Relaxed point defects in Ba3Sr3Bi2N2 (P63/mmc)

Each is one defect in a periodic cell, named by the atoms that it adds and removes. Nearby atoms may have rearranged, and its site needn't be the most stable one. Unless it was free, the lattice is the bulk crystal's, which may come from another functional.

One Ba vacancy (Ba17Bi12N12Sr18), relaxed in r2SCAN+rVV10:
59
Lattice="0 0 12.6317 11.2438 6.4916 0 -11.2438 6.4916 0" pbc="T T T"
Sr -5.631 3.266 0.024
Sr -1.847 3.282 0.027
Sr -1.901 9.773 0.027
Sr 1.883 9.758 0.024
Sr 1.936 3.427 0.174
Sr 5.56 3.427 0.174
N -7.496 8.557 1.3
N -3.759 2.176 1.432
N 0.011 8.668 1.432
Ba -1.941 1.167 3.158
Ba 2.031 1.415 3.158
Bi -7.496 4.331 3.158
Ba -3.83 4.254 3.158
Bi -0.118 4.396 3.158
Bi 7.614 4.396 3.158
Ba 1.83 7.482 3.158
Ba 5.666 7.482 3.158
Ba -1.807 7.658 3.158
Ba -5.779 7.906 3.158
Ba 0.083 10.746 3.158
N -3.759 2.176 4.884
N 0.011 8.668 4.884
N -7.496 8.557 5.016
Sr 1.936 3.427 6.142
Sr 5.56 3.427 6.142
Bi -0.004 0.03 6.317
Sr -5.631 3.266 6.292
Sr -1.847 3.282 6.289
Sr -7.496 6.543 6.349
Bi -3.744 6.521 6.317
Sr -0.04 6.554 6.344
Sr 7.536 6.554 6.344
Sr -1.901 9.773 6.289
Sr 1.883 9.758 6.292
Bi 3.748 6.593 6.362
N -7.496 4.328 7.782
N 0.013 4.367 7.753
N 7.483 4.367 7.753
Bi -3.731 2.183 9.474
Bi 3.748 2.19 9.474
Ba 0.068 2.288 9.474
Ba -9.299 5.376 9.474
Ba -5.693 5.376 9.474
Ba -1.787 5.367 9.474
Ba 1.812 5.369 9.474
Ba 5.684 5.369 9.474
Ba 9.283 5.367 9.474
Bi -0.017 8.675 9.474
Ba -3.816 8.78 9.474
Ba 3.748 8.754 9.474
N -7.496 4.328 11.165
N 0.013 4.367 11.195
N 7.483 4.367 11.195
Bi -0.004 0.03 12.63
Sr -7.496 6.543 12.599
Bi -3.744 6.521 12.63
Sr -0.04 6.554 12.603
Bi 3.748 6.593 12.586
Sr 7.536 6.554 12.603
